Relaxed surfaces of Ag5CuV2O8 (P1)

Miller indices refer to the conventional cell with roughly a = 5.5 Å, b = 4.9 Å, c = 20.4 Å, alpha = 90.0°, beta = 113.5°, gamma = 63.3°. A slab's termination, or an adsorbate's site, needn't be the most stable one. Unless it was free, the lattice is the bulk crystal's, which may come from another functional.

A (10-4) slab (30 Ag, 6 Cu, 48 O and 12 V atoms), relaxed in r2SCAN with the first 35 atoms held:
96
Lattice="4.9577 0 0 0.2022 21.0773 0 0 0 27.316" pbc="T T F"
Ag 2.821 13.801 11.438
Ag 2.569 3.055 11.528
Ag 0.332 8.395 11.54
O 4.226 15.526 12.134
O 3.676 20.799 12.18
O 4.018 4.991 12.336
O 4.084 10.214 12.289
Ag 4.823 1.338 12.686
Ag 2.976 17.252 12.679
Ag 2.993 6.819 12.8
Ag 5.063 12.134 12.798
O 1.017 3.16 13.117
O 1.718 19.041 13.122
O 1.978 8.688 13.274
O 1.302 13.983 13.262
V 0.071 4.518 13.643
V 5.063 15.142 13.608
V 2.833 20.259 13.589
V 3.077 9.946 13.667
O 1.123 5.791 14.102
O 2.18 11.374 14.064
O 0.917 16.552 14.218
O 1.725 0.495 14.254
Cu 3.014 13.001 14.469
Cu 4.96 18.153 14.507
Ag 2.897 2.332 14.575
Ag 0.106 7.663 14.599
O 3.988 14.539 14.848
O 3.927 19.662 14.81
O 4.06 4.111 15.024
O 4.037 9.514 15.047
Ag 2.763 16.568 15.611
Ag 0.365 11.342 15.687
Ag 0.113 0.596 15.776
Ag 2.834 5.936 15.788
Ag 0.375 5.714 7.717
O 1.021 2.238 8
O 1.587 7.579 7.974
O 1.636 18.032 8.042
O 1.613 12.829 8.141
Ag 2.326 3.775 8.464
Ag 0.592 9.375 8.488
Ag 0.474 19.722 8.527
Ag 2.564 14.645 8.589
O 3.391 5.598 8.73
O 4.085 0.401 8.946
O 4.539 11.122 8.999
O 3.673 16.392 9.063
V 2.541 7.018 9.302
V 0.176 1.661 9.358
V 0.605 12.439 9.42
V 2.513 17.605 9.403
O 3.633 8.216 9.792
O 4.614 13.827 9.881
O 4.183 2.991 10.015
O 3.35 19.011 10.033
Ag 2.697 10.232 10.216
Cu 0.4 15.529 10.209
Cu 2.524 20.671 10.298
Ag 0.42 4.784 10.396
O 1.287 1.12 10.615
O 1.562 6.621 10.688
O 1.431 17.012 10.681
O 1.55 11.986 10.843
Ag 0.238 18.969 11.373
O 1.878 12.99 16.466
O 1.177 18.231 16.47
O 1.599 2.418 16.713
O 1.475 7.639 16.682
Ag 0.603 14.798 16.661
Ag 2.519 9.627 16.824
Ag 0.475 4.28 16.996
Ag 2.712 19.734 17.001
O 3.598 0.632 17.415
O 4.174 16.426 17.419
O 3.834 11.398 17.605
O 4.335 6.139 17.68
V 0.357 17.681 17.89
V 2.597 1.886 18.003
V 2.654 12.584 17.956
V 0.494 7.37 18.077
O 3.541 3.241 18.596
O 4.591 8.835 18.559
Cu 2.578 15.612 18.622
O 4.457 18.984 18.567
Cu 0.536 10.451 18.65
O 3.434 13.965 18.695
Ag 2.505 5.088 18.915
Ag 0.697 20.685 18.869
O 1.475 17.001 19.015
O 1.491 11.959 19.095
O 1.661 1.304 19.336
O 1.474 6.889 19.413
Ag 0.566 14.235 19.379
Ag 2.553 8.944 19.506
Ag 0.521 3.239 19.649

A (10-4) slab (60 Ag, 12 Cu, 96 O and 24 V atoms), relaxed in r2SCAN with the first 72 atoms held:
192
Lattice="9.9153 0 0 0.2022 21.0773 0 0 0 27.4814" pbc="T T F"
Ag 2.515 0.408 11.528
Ag 7.473 0.408 11.528
Ag 0.32 16.26 11.604
Ag 5.278 16.26 11.604
Ag 0.068 5.513 11.694
Ag 5.026 5.513 11.694
Ag 2.788 10.854 11.705
Ag 7.746 10.854 11.705
O 0.973 2.18 12.345
O 5.93 2.18 12.345
O 1.724 17.984 12.3
O 6.682 17.984 12.3
O 1.517 7.45 12.502
O 6.475 7.45 12.502
O 1.582 12.673 12.454
O 6.54 12.673 12.454
Ag 0.475 19.71 12.844
Ag 5.432 19.71 12.844
Ag 2.321 3.796 12.852
Ag 7.279 3.796 12.852
Ag 0.492 9.278 12.966
Ag 5.449 9.278 12.966
Ag 2.562 14.593 12.963
Ag 7.519 14.593 12.963
O 3.972 0.423 13.288
O 8.93 0.423 13.288
O 3.473 5.618 13.282
O 8.431 5.618 13.282
O 4.435 11.146 13.44
O 9.392 11.146 13.44
O 3.759 16.441 13.427
O 8.716 16.441 13.427
V 0.129 1.64 13.755
V 5.087 1.64 13.755
V 2.527 6.977 13.809
V 7.485 6.977 13.809
V 0.576 12.405 13.832
V 5.534 12.405 13.832
V 2.561 17.6 13.773
V 7.519 17.6 13.773
O 4.637 13.832 14.23
O 9.594 13.832 14.23
O 3.579 8.25 14.267
O 8.537 8.25 14.267
O 4.181 2.953 14.419
O 9.139 2.953 14.419
O 3.373 19.011 14.384
O 8.331 19.011 14.384
Cu 0.513 15.46 14.634
Cu 5.47 15.46 14.634
Ag 0.395 4.791 14.74
Ag 5.353 4.791 14.74
Cu 2.458 20.611 14.672
Cu 7.416 20.611 14.672
Ag 2.562 10.122 14.764
Ag 7.52 10.122 14.764
O 1.223 1.044 14.975
O 6.181 1.044 14.975
O 1.486 16.997 15.014
O 6.444 16.997 15.014
O 1.558 6.57 15.189
O 6.516 6.57 15.189
O 1.536 11.972 15.212
O 6.493 11.972 15.212
Ag 0.261 19.026 15.776
Ag 5.219 19.026 15.776
Ag 2.569 3.055 15.942
Ag 7.527 3.055 15.942
Ag 2.821 13.801 15.852
Ag 7.779 13.801 15.852
Ag 0.332 8.395 15.953
Ag 5.29 8.395 15.953
Ag 5.15 13.517 7.921
Ag 9.652 2.905 7.983
Ag 7.59 8.687 8.046
O 9.203 10.043 8.014
Ag 2.953 18.458 7.954
O 3.954 15.4 8.095
O 4.165 20.37 8.091
O 3.579 4.672 8.172
O 8.425 4.772 8.165
O 4.049 10.252 8.175
O 9.076 15.26 8.229
O 8.877 20.725 8.154
Ag 2.831 1.005 8.635
Ag 4.757 6.295 8.589
Ag 8.067 11.742 8.608
Ag 2.945 11.93 8.647
Ag 7.477 1.269 8.651
Ag 9.733 6.394 8.663
Ag 5.189 17.042 8.71
Ag 9.944 17.119 8.668
O 1.712 2.784 8.834
O 5.744 8.118 8.833
O 1.002 19.002 8.799
O 1.043 8.105 9.031
O 7.046 13.542 9.009
O 6.396 3.032 9.117
O 1.942 13.715 9.105
O 6.232 18.863 9.198
V 0.177 9.504 9.436
V 4.924 9.554 9.442
V 9.82 20.164 9.433
V 2.679 4.082 9.459
V 8.068 14.88 9.505
V 3.01 14.968 9.502
V 5.053 20.027 9.535
V 7.535 4.205 9.556
O 1.215 10.779 9.912
O 7.086 16.256 9.944
O 6.082 10.7 10.01
O 2.123 16.362 10.026
O 0.613 0.405 10.144
O 5.63 0.395 10.116
O 1.644 5.328 10.1
O 6.699 5.547 10.243
Ag 2.806 7.238 10.448
Cu 7.893 17.918 10.378
Cu 4.741 2.015 10.454
Cu 9.623 1.992 10.549
Ag 0.15 12.633 10.458
Ag 7.855 7.376 10.584
Ag 5.047 12.57 10.582
Cu 3.034 17.898 10.553
O 8.874 19.466 10.736
O 3.695 3.519 10.771
O 8.628 3.55 10.774
O 3.942 9.111 10.797
O 9.054 9.174 10.804
O 4.017 14.476 10.837
O 3.987 19.454 10.826
O 8.971 14.437 10.927
O 9.205 15.488 16.533
O 4.29 15.515 16.55
O 3.601 20.678 16.686
O 8.74 20.809 16.681
O 8.968 4.956 16.822
O 4.054 10.134 16.787
O 8.897 10.121 16.762
O 4.073 4.841 16.877
Ag 7.979 17.301 16.859
Ag 4.791 1.238 16.998
Ag 9.912 12.037 16.977
Ag 3 6.716 17.138
Ag 2.888 17.123 17.125
Ag 9.863 1.405 17.167
Ag 7.883 6.752 17.309
Ag 5.078 12.053 17.255
O 6.027 2.977 17.519
O 6.733 19.086 17.466
O 1.127 3.256 17.606
O 1.932 8.584 17.634
O 1.223 13.799 17.594
O 1.598 18.952 17.583
O 6.291 13.98 17.743
O 6.845 8.608 17.825
V 10.038 15.036 18.003
V 5.115 4.309 18.15
V 5.023 15.089 18.076
V 2.687 20.184 18.079
V 7.913 20.192 18.062
V 0.052 4.52 18.157
V 3.062 9.772 18.172
V 7.905 9.907 18.185
O 7.033 11.358 18.524
O 6.113 5.587 18.626
O 1.007 16.384 18.594
O 1.644 0.442 18.691
O 0.969 5.923 18.706
O 2.176 11.192 18.737
Cu 2.982 12.833 18.763
Cu 7.938 12.944 18.758
Cu 9.952 17.92 18.763
O 6.963 0.439 18.937
O 5.706 16.507 18.884
Ag 5.033 7.365 19.047
Cu 4.708 18.017 18.988
Ag 2.935 2.082 19.054
Ag 7.934 2.288 19.122
Ag 9.944 7.779 19.063
O 3.872 14.369 19.087
O 8.933 19.356 19.149
O 8.917 14.438 19.218
O 3.96 9.113 19.429
O 3.686 19.478 19.37
O 4.224 3.708 19.548
O 9.071 3.974 19.46
Ag 7.84 16.503 19.495
Ag 5.247 20.906 19.486
Ag 2.752 5.256 19.619
O 8.894 9.537 19.552
Ag 0.145 11.507 19.663
